Relaxed structures: Fm-3m Ir(111) on P63/mmc Cr2AlC(0001)

1 cell of Ir(111) on 1 of Cr2AlC(0001), with [1-10] along [11-20]; the film is strained by +4.2% and +4.2% in the plane and −1.9% along its normal. The learned potential PET-MAD placed the film on the substrate, for up to three pairs of terminations. DFT then relaxed up to 6 Å on each side of the interface, with the rest of the substrate held and the rest of the film rigid, and the same atoms of each slab alone.

The strained slab of Fm-3m Ir(111) alone (Ir6), relaxed in r2SCAN+rVV10:
6
Lattice="2.8242 0 0 -1.4121 2.4459 0 0 0 24" pbc="T T F"
Ir -0.022 1.64 6.655
Ir 1.41 0.813 8.759
Ir 1.41 2.444 10.914
Ir 0.002 1.626 13.1
Ir 1.415 0.81 15.267
Ir -1.407 2.441 17.366

The interface (Al2C2Cr4Ir6), relaxed in r2SCAN+rVV10:
14
Lattice="2.8242 0 0 -1.4121 2.4459 0 0 0 38.4" pbc="T T F"
Cr 0.002 1.631 7.525
C 0.002 0.001 8.536
Cr 1.416 0.817 9.63
Al 0 1.631 11.729
Cr 1.411 0.815 13.816
C 1.411 2.445 14.882
Cr 0 1.63 15.943
Al 1.405 0.817 18.035
Ir -0.009 1.632 20.017
Ir 1.426 0.803 22.228
Ir -1.402 2.436 24.374
Ir 0.025 1.612 26.554
Ir 1.438 0.796 28.722
Ir -1.384 2.426 30.821
